Relaxed crystal structures

SnGeO4 (P21/c), relaxed in r2SCAN:
{"group": "P2_1/c", "cell": {"a": 5.456, "b": 4.619, "c": 5.469, "beta": 112.23}, "sites": [["Sn", "2a", 0, 0, 0], ["Ge", "2d", 0.5, 0, 0.5], ["O", "4e", 0.1662, 0.329, 0.869], ["O", "4e", 0.6374, 0.2926, 0.3297]]}

Pt16O31 (Cm), no spin, relaxed in r2SCAN:
{"group": "Im", "cell": {"a": 9.03, "b": 12.55, "c": 9.025, "beta": 90.21}, "sites": [["Pt", "2a", 0.0084, 0, 0.0077], ["Pt", "2a", 0.5024, 0, -0.0004], ["Pt", "2a", -0.0006, 0, 0.5018], ["Pt", "2a", 0.5, 0, 0.5], ["O", "2a", 0.6328, 0, 0.1791], ["O", "2a", 0.13, 0, 0.6812], ["O", "2a", 0.6314, 0, 0.6788], ["O", "2a", 0.3686, 0, 0.3194], ["O", "2a", 0.8755, 0, 0.318], ["O", "2a", 0.3708, 0, 0.8207], ["O", "2a", 0.8687, 0, 0.8239], ["Pt", "4b", 0.2473, 0.119, 0.2471], ["Pt", "4b", 0.7521, 0.125, 0.25], ["Pt", "4b", 0.2507, 0.125, 0.7508], ["Pt", "4b", 0.7504, 0.1259, 0.7507], ["O", "4b", 0.3817, 0.1233, 0.0707], ["O", "4b", 0.8846, 0.1244, 0.0734], ["O", "4b", 0.3804, 0.1251, 0.571], ["O", "4b", 0.8805, 0.1255, 0.5717], ["O", "4b", 0.1177, 0.1231, 0.427], ["O", "4b", 0.6189, 0.1247, 0.4278], ["O", "4b", 0.1228, 0.1258, 0.9316], ["O", "4b", 0.621, 0.1258, 0.9295], ["Pt", "4b", 0.0002, 0.25, -0.0001], ["Pt", "4b", 0.5005, 0.25, 0.0004], ["O", "4b", 0.1323, 0.2484, 0.1767], ["O", "4b", 0.6311, 0.2499, 0.1802], ["O", "4b", 0.3696, 0.2503, 0.3206], ["O", "4b", 0.871, 0.2503, 0.3207]]}

Sn16O31 (Fmm2), no spin, relaxed in r2SCAN:
{"group": "Fmm2", "cell": {"a": 12.802, "b": 13.505, "c": 13.425}, "sites": [["Sn", "4a", 0, 0, 0], ["Sn", "4a", 0, 0, 0.4959], ["Sn", "8b", 0.25, 0.25, 0.2444], ["Sn", "8c", 0, 0.2482, 0.745], ["Sn", "8d", 0.1226, 0, 0.2406], ["Sn", "8d", 0.1251, 0, 0.7467], ["Sn", "8d", 0.2489, 0, 0.4938], ["Sn", "16e", 0.125, 0.2496, 0.4948], ["O", "4a", 0, 0, 0.3417], ["O", "4a", 0, 0, 0.6494], ["O", "4a", 0, 0, 0.8452], ["O", "8b", 0.25, 0.25, 0.0917], ["O", "8b", 0.25, 0.25, 0.3975], ["O", "8c", 0, 0.2494, 0.8979], ["O", "8c", 0, 0.2499, 0.5918], ["O", "8d", 0.2472, 0, 0.3406], ["O", "8d", 0.2486, 0, 0.647], ["O", "16e", 0.124, 0.1536, 0.2428], ["O", "16e", 0.1246, 0.0973, 0.4949], ["O", "16e", 0.1253, 0.1525, 0.7456], ["O", "16e", 0.1256, 0.0972, 0.9967]]}
